Relaxed structures: amorphous Hf70Y30 oxide

A learned potential made each cell by melting and quenching, and DFT then relaxed it at 0 K.

A cell of the glass, with its volume free (Hf24O63Y10), relaxed in r2SCAN+rVV10:
97
Lattice="10.7329 0 0 0 10.7329 0 0 0 10.7329" pbc="T T T"
O 4.796 2.74 0.052
Hf 2.69 2.622 0.243
O 0.836 3.841 0.267
Hf 8.031 10.612 0.408
O 1.108 6.693 0.558
Hf 4.07 6.452 0.869
Hf 1.852 10.486 0.876
Hf 9.937 2.547 0.973
Y 9.774 7.689 1
O 1.026 1.564 1.165
O 7.473 3.393 1.196
O 3.131 4.517 1.2
O 5.235 8.089 1.291
O 6.141 0.29 1.377
O 8.118 6.165 1.547
O 7.989 8.9 1.602
O 3.463 1.015 1.746
Hf 5.942 2.272 1.817
Hf 1.133 5.045 1.917
O 2.967 9.151 1.861
O 9.062 0.859 1.965
O 0.293 9.516 2.058
Hf 6.803 7.443 2.415
Hf 4.782 9.866 2.358
O 10.136 3.812 2.541
O 5.502 5.742 2.521
O 2.796 6.379 2.685
O 0.001 6.557 2.916
O 4.521 2.976 3.177
Y 7.825 4.4 3.3
Y 1.649 8.137 3.296
O 1.948 3.752 3.462
Hf 3.916 4.865 3.506
Hf 2.828 1.707 3.632
O 6.919 2.33 3.562
Hf 9.96 10.651 3.567
O 5.732 8.723 3.776
O 1.037 0.929 3.897
O 4.194 0.155 3.986
O 7.99 6.919 4.016
O 8.333 9.93 4.472
Hf 9.916 6.668 4.833
O 10.684 8.786 4.758
O 9.518 1.448 4.904
Y 0.149 3.115 4.969
O 9.384 4.724 4.962
O 2.703 8.926 5.037
O 6.444 4.503 5.128
O 3.589 5.284 5.323
O 3.3 2.083 5.499
Y 5.576 2.454 5.452
Y 7.173 8.318 5.508
O 1.025 6.607 5.675
O 6.111 0.169 5.833
Hf 4.424 9.768 5.754
Hf 8.103 0.512 6.064
Hf 1.235 8.781 6.413
O 8.816 6.914 6.537
O 5.239 8.098 6.575
O 7.417 2.344 6.745
O 1.405 3.736 6.816
Y 7.791 4.809 6.765
Hf 2.406 5.587 6.863
O 1.059 10.635 7.129
O 8.017 9.42 7.162
O 3.75 10.487 7.406
Y 2.563 1.682 7.536
O 9.54 3.696 7.583
O 2.546 7.65 7.583
O 9.229 0.814 7.699
O 4.775 2.289 7.841
O 4.201 5.463 7.917
O 10.698 8.406 8.04
O 6.99 6.657 8.379
Hf 8.656 7.936 8.379
Hf 5.042 7.391 8.483
O 1.119 5.687 8.583
Hf 8.273 2.295 8.711
O 6.885 3.886 8.745
Hf 0.397 3.824 8.807
Hf 10.607 10.66 8.816
O 0.734 1.823 8.91
Hf 4.836 3.896 9.038
Y 4.997 0.317 9.176
O 2.752 3.458 9.166
O 5.669 9.028 9.341
Hf 1.46 7.471 9.412
O 7.019 1.009 9.709
O 9.335 6.665 9.845
O 9.024 9.364 9.872
O 2.94 0.713 10.027
O 9.307 3.617 10.04
O 3.414 7.387 9.96
O 1.054 9.42 10.117
O 9.471 1.085 10.246
O 5.381 5.614 10.344
Y 7.682 5.231 10.356

A cell of the glass, with its volume free (Hf24O63Y10), relaxed in r2SCAN+rVV10:
97
Lattice="10.7079 0 0 0 10.7079 0 0 0 10.7079" pbc="T T T"
Hf 8.718 10.488 0.02
Hf 9.861 2.97 0.167
O 1.604 10.527 0.178
Hf 5.497 1.216 0.354
Y 5.26 8.337 0.64
O 0.737 6.92 0.772
O 3.373 1.912 0.922
O 7.173 9.521 0.914
O 4.519 10.338 0.919
O 8.267 4.168 1.115
Hf 4.148 3.824 1.206
O 2.964 8.469 1.326
O 9.291 1.378 1.434
O 2.348 4.809 1.436
O 5.754 4.986 1.43
Hf 9.877 5.747 1.543
O 9.729 9.494 1.515
O 8.124 6.721 1.581
O 10.603 3.909 1.954
Hf 2.816 10.702 1.988
O 5.819 2.132 2.082
O 5.903 7.661 2.556
Hf 8.009 8.613 2.56
O 1.318 1.484 2.676
Hf 10.434 0.171 2.923
Y 7.795 2.564 2.862
Hf 6.731 5.807 2.933
Y 1.887 7.338 2.98
Hf 1.522 3.576 3.224
O 3.83 3.634 3.226
O 1.343 9.621 3.165
O 10.342 6.815 3.283
O 6.785 9.782 3.624
O 3.758 0.13 3.695
O 7.617 4.375 4.033
O 1.991 5.452 4.044
O 9.16 1.238 4.085
O 9.319 9.415 4.08
O 7.76 7.22 4.244
O 3.366 8.036 4.421
O 10.665 3.547 4.467
O 5.331 5.819 4.482
Y 4.675 1.917 4.556
O 6.815 1.653 4.761
Y 5.508 8.165 4.769
Hf 3.588 4.956 5.138
Hf 9.608 7.497 5.132
O 2.492 3.131 5.154
Y 2.408 9.832 5.223
Hf 7.718 10.595 5.179
O 0.52 0.755 5.726
Hf 9.682 2.478 5.692
O 0.746 8.2 5.906
Y 6.86 4.986 6.108
O 4.889 3.695 6.202
O 6.14 9.845 6.167
O 3.499 0.832 6.254
O 9.294 6.003 6.435
O 8.709 8.799 6.546
Hf 1.831 2.039 6.696
O 8.725 0.842 6.843
O 3.232 5.978 6.826
O 6.306 7.061 6.797
O 8.333 3.508 6.878
O 3.322 8.722 7.24
O 0.104 3.121 7.276
Hf 1.795 7.37 7.433
O 6.066 1.76 7.707
Y 10.356 10.201 7.672
Y 4.789 10.401 7.735
Hf 9.724 4.899 8.092
Hf 7.616 8 8.113
O 1.525 0.554 8.201
O 2.754 2.908 8.215
Hf 7.924 1.936 8.325
Hf 4.741 3.179 8.336
O 6.011 4.775 8.311
O 0.884 5.687 8.251
Y 4.722 6.729 8.367
O 0.728 8.57 8.715
O 8.254 6.219 8.91
O 5.87 8.789 8.894
O 8.831 9.301 9.15
O 4.226 1.168 9.347
O 8.5 3.584 9.374
O 9.667 1.214 9.481
O 2.734 7.126 9.55
Hf 2.242 1.497 9.793
O 3.628 4.537 9.899
O 7.173 0.928 10.01
Hf 1.741 5.193 10.179
O 5.876 6.598 10.196
O 1.099 3.068 10.288
O 5.697 3.191 10.291
Hf 6.931 4.935 10.258
O 10.29 5.016 10.303
Hf 1.552 8.477 10.544

A cell of the glass, with its volume free (Hf25O65Y10), relaxed in r2SCAN+rVV10:
100
Lattice="10.8196 0 0 0 10.8196 0 0 0 10.8196" pbc="T T T"
O 3.585 10.802 0.043
O 8.959 9.85 0.156
O 5.44 2.154 0.349
O 4.608 5.194 0.443
O 1.746 8.907 0.378
O 9.836 4.713 0.594
Hf 2.144 1.176 0.992
Y 5.041 7.292 0.99
O 2.128 3.186 1.234
Hf 5.846 3.863 1.194
Hf 5.191 0.346 1.286
O 10.616 2.176 1.266
Hf 9.854 0.215 1.598
Hf 10.613 6.362 1.643
O 5.527 9.242 1.64
O 8.22 1.58 1.898
O 10.36 8.817 1.947
Hf 9.256 3.404 2.222
O 7.518 4.524 2.215
O 1.665 6.726 2.217
O 1.114 0.085 2.362
O 3.643 1.21 2.408
Hf 1.562 8.83 2.402
Y 2.566 4.552 2.799
O 4.671 3.784 2.887
O 0.136 4.63 2.855
O 7.876 9.836 2.928
O 9.369 6.782 3.186
O 5.577 7.069 3.187
O 3.339 9.099 3.304
O 5.782 0.425 3.387
Hf 6.143 9.007 3.588
O 9.781 0.19 3.761
Hf 7.745 1.133 3.922
Hf 9.378 8.843 3.923
Y 7.328 5.787 4.04
O 9.229 2.712 4.097
Hf 4.61 2.208 4.255
O 2.461 2.839 4.345
O 0.582 8.313 4.345
O 6.534 2.648 4.455
O 7.624 7.98 4.74
Y 0.423 1.74 4.787
Y 0.083 5.941 4.807
O 2.494 5.606 4.88
Hf 3.142 10.003 5.046
O 5.105 9.036 5.392
O 1.335 10.658 5.528
O 5.893 5.541 5.574
Y 4.184 6.892 5.603
O 0.356 3.948 5.724
O 8.844 5.474 5.658
O 7.37 0.231 5.753
O 4.251 0.677 5.807
O 9.571 9.204 5.988
O 4.312 3.316 6.225
Hf 2.344 3.976 6.171
O 2.693 8.487 6.229
Hf 0.753 8.96 6.642
O 10.038 1.49 6.697
O 0.053 7.043 6.778
Y 9.34 3.673 7.033
Y 8.411 7.254 6.98
Hf 5.675 10.311 6.964
O 1.792 2.24 7.117
Hf 8.816 10.759 7.15
Hf 5.825 4.556 7.313
O 4.343 6.05 7.605
O 7.298 9.348 7.737
O 7.302 3.197 7.771
O 1.987 5.163 7.844
O 5.666 1.133 8.129
O 7.043 5.975 8.148
Y 3.647 1.847 8.21
O 10.587 10.136 8.151
O 2.32 10.755 8.334
O 9.664 5.394 8.418
O 4.731 9.36 8.405
Hf 0.618 1.194 8.484
Hf 0.545 6.32 8.69
O 1.336 8.25 8.672
O 8.422 0.797 8.906
O 4.608 3.782 8.893
O 10.454 2.903 9.028
O 9.08 8.148 8.976
Hf 3.544 5.464 9.363
Hf 6.911 1.961 9.483
Hf 3.063 9.272 9.505
O 1.987 2.129 9.828
Hf 7.444 9.21 9.849
Y 8.191 5.753 9.99
O 3.743 7.374 10.042
Hf 10.67 9.083 10.095
O 1.617 5.259 10.251
O 6.489 0.034 10.495
O 7.274 3.783 10.471
O 0.387 0.229 10.594
Hf 0.628 3.543 10.64
O 10.533 7.042 10.573
O 6.932 7.48 10.743
